Relaxed crystal structures

Th2N2I (I4/mmm), relaxed in r2SCAN:
{"group": "I4/mmm", "cell": {"a": 4.214, "c": 12.704}, "sites": [["I", "2a", 0, 0, 0], ["N", "4d", 0, 0.5, 0.25], ["Th", "4e", 0, 0, 0.3361]]}

Th2GeO2 (I4/mmm), relaxed in r2SCAN:
{"group": "I4/mmm", "cell": {"a": 3.906, "c": 12.634}, "sites": [["Ge", "2a", 0, 0, 0], ["O", "4d", 0, 0.5, 0.25], ["Th", "4e", 0, 0, 0.3575]]}

PbTh2O2 (I4/mmm), relaxed in r2SCAN:
{"group": "I4/mmm", "cell": {"a": 4.041, "c": 12.925}, "sites": [["Pb", "2a", 0, 0, 0], ["O", "4d", 0, 0.5, 0.25], ["Th", "4e", 0, 0, 0.35]]}

Th2O2Te (I4/mmm), relaxed in PBEsol:
{"group": "I4/mmm", "cell": {"a": 4.006, "c": 12.5}, "sites": [["Te", "2a", 0, 0, 0], ["O", "4d", 0, 0.5, 0.25], ["Th", "4e", 0, 0, 0.3524]]}
